Relaxed structures: CdGaSbTe

Films of CdGaSbTe with (11-20) faces were cut to different thicknesses. Each has the bulk's composition, and bare surfaces. Indices refer to the conventional cell of the ordered crystal (R3m). The in-plane lattice was held at the bulk's, and all atoms relaxed.

The (11-20) surface of CdGaSbTe (R3m), 4.4 Å film, relaxed in HSE06 (VASP):
8
Lattice="7.8735 0.0062 0 -2.52 7.2826 0 0 0 15.2112" pbc="T T F"
Sb 4.106 2.589 6.237
Te -0.792 6.319 6.213
Ga 3.843 0.185 7.286
Cd 6.431 3.764 7.255
Ga 2.583 3.826 7.925
Cd 7.691 0.123 7.956
Te 0.468 2.678 8.998
Sb 2.846 6.23 8.975

The (11-20) surface of CdGaSbTe (R3m), 4.4 Å film, relaxed in PBEsol (VASP):
8
Lattice="7.8081 0 0 -2.5048 7.2387 0 0 0 15.2112" pbc="T T F"
Sb 4.082 2.566 6.229
Te -0.796 6.274 6.217
Ga 3.811 0.181 7.301
Cd 6.368 3.744 7.277
Cd 7.62 0.125 7.935
Ga 2.559 3.801 7.91
Te 0.456 2.654 8.994
Sb 2.83 6.185 8.982

The (11-20) surface of CdGaSbTe (R3m), 4.4 Å film, relaxed in r2SCAN (VASP):
8
Lattice="7.8741 0.0082 0 -2.5183 7.2779 0 0 0 15.2112" pbc="T T F"
Sb 4.111 2.592 6.248
Te -0.782 6.306 6.207
Ga 3.838 0.189 7.287
Cd 6.426 3.765 7.282
Cd 7.685 0.126 7.929
Ga 2.579 3.828 7.924
Te 0.477 2.667 9.004
Sb 2.852 6.231 8.963

The (11-20) surface of CdGaSbTe (R3m), 6.6 Å film, relaxed in HSE06 (VASP):
12
Lattice="7.8735 0.0062 0 -2.52 7.2826 0 0 0 17.4225" pbc="T T F"
Te -0.91 6.446 6.248
Sb 3.835 2.746 6.274
Cd 6.369 3.745 6.851
Ga 3.88 0.225 7.01
Te 0.352 2.709 8.711
Ga 2.966 3.458 8.711
Sb 2.94 6.195 8.711
Cd -2.237 7.161 8.711
Ga 3.88 0.225 10.413
Cd 6.369 3.745 10.571
Sb 3.835 2.746 11.148
Te -0.91 6.446 11.174

The (11-20) surface of CdGaSbTe (R3m), 6.6 Å film, relaxed in PBEsol (VASP):
12
Lattice="7.8081 0 0 -2.5048 7.2387 0 0 0 17.4225" pbc="T T F"
Sb 3.787 2.729 6.276
Te -0.904 6.41 6.261
Cd 6.28 3.743 6.908
Ga 3.866 0.225 7.04
Te 0.331 2.675 8.711
Ga 2.935 3.41 8.711
Sb 2.947 6.136 8.711
Cd -2.189 7.099 8.711
Ga 3.866 0.225 10.383
Cd 6.28 3.743 10.515
Sb 3.787 2.729 11.147
Te -0.904 6.41 11.161

The (11-20) surface of CdGaSbTe (R3m), 6.6 Å film, relaxed in r2SCAN (VASP):
12
Lattice="7.8741 0.0082 0 -2.5183 7.2779 0 0 0 17.4225" pbc="T T F"
Te -0.9 6.437 6.243
Sb 3.834 2.75 6.275
Cd 6.357 3.747 6.877
Ga 3.88 0.231 7.01
Te 0.357 2.697 8.711
Ga 2.962 3.464 8.711
Sb 2.947 6.199 8.711
Cd -2.222 7.137 8.711
Ga 3.88 0.231 10.413
Cd 6.357 3.747 10.546
Sb 3.834 2.75 11.147
Te -0.9 6.437 11.18

The (11-20) surface of CdGaSbTe (R3m), 8.8 Å film, relaxed in HSE06 (VASP):
16
Lattice="7.8735 0.0062 0 -2.52 7.2826 0 0 0 19.6337" pbc="T T F"
Te -0.917 6.433 6.139
Sb 3.854 2.751 6.277
Cd 6.354 3.788 6.965
Ga 3.787 0.249 7.09
Cd -2.373 7.201 8.459
Ga 2.898 3.569 8.618
Te 0.335 2.73 8.801
Sb 2.845 6.268 8.775
Te -0.925 6.371 10.833
Sb 4.105 2.627 10.859
Ga 1.638 7.21 11.016
Cd -1.113 3.559 11.174
Ga 2.527 3.891 12.544
Cd 7.614 0.146 12.669
Sb 2.594 6.392 13.357
Te 0.343 2.792 13.495

The (11-20) surface of CdGaSbTe (R3m), 8.8 Å film, relaxed in PBEsol (VASP):
16
Lattice="7.8081 0 0 -2.5048 7.2387 0 0 0 19.6337" pbc="T T F"
Te -0.922 6.397 6.158
Sb 3.82 2.738 6.289
Cd 6.276 3.786 7.033
Ga 3.76 0.252 7.119
Cd -2.345 7.144 8.471
Ga 2.873 3.535 8.629
Te 0.323 2.698 8.815
Sb 2.832 6.219 8.783
Te -0.929 6.317 10.818
Sb 4.084 2.6 10.851
Ga 1.621 7.154 11.004
Cd -1.093 3.525 11.163
Ga 2.508 3.871 12.515
Cd 7.529 0.167 12.601
Sb 2.567 6.357 13.345
Te 0.33 2.777 13.476

The (11-20) surface of CdGaSbTe (R3m), 8.8 Å film, relaxed in r2SCAN (VASP):
16
Lattice="7.8741 0.0082 0 -2.5183 7.2779 0 0 0 19.6337" pbc="T T F"
Te -0.91 6.425 6.129
Sb 3.854 2.757 6.289
Cd 6.342 3.795 6.998
Ga 3.786 0.252 7.083
Cd -2.366 7.181 8.454
Ga 2.899 3.575 8.63
Te 0.341 2.719 8.807
Sb 2.848 6.271 8.764
Te -0.919 6.358 10.826
Sb 4.107 2.632 10.87
Ga 1.64 7.214 11.004
Cd -1.107 3.542 11.179
Cd 7.601 0.156 12.636
Ga 2.527 3.891 12.551
Sb 2.594 6.396 13.344
Te 0.349 2.786 13.504
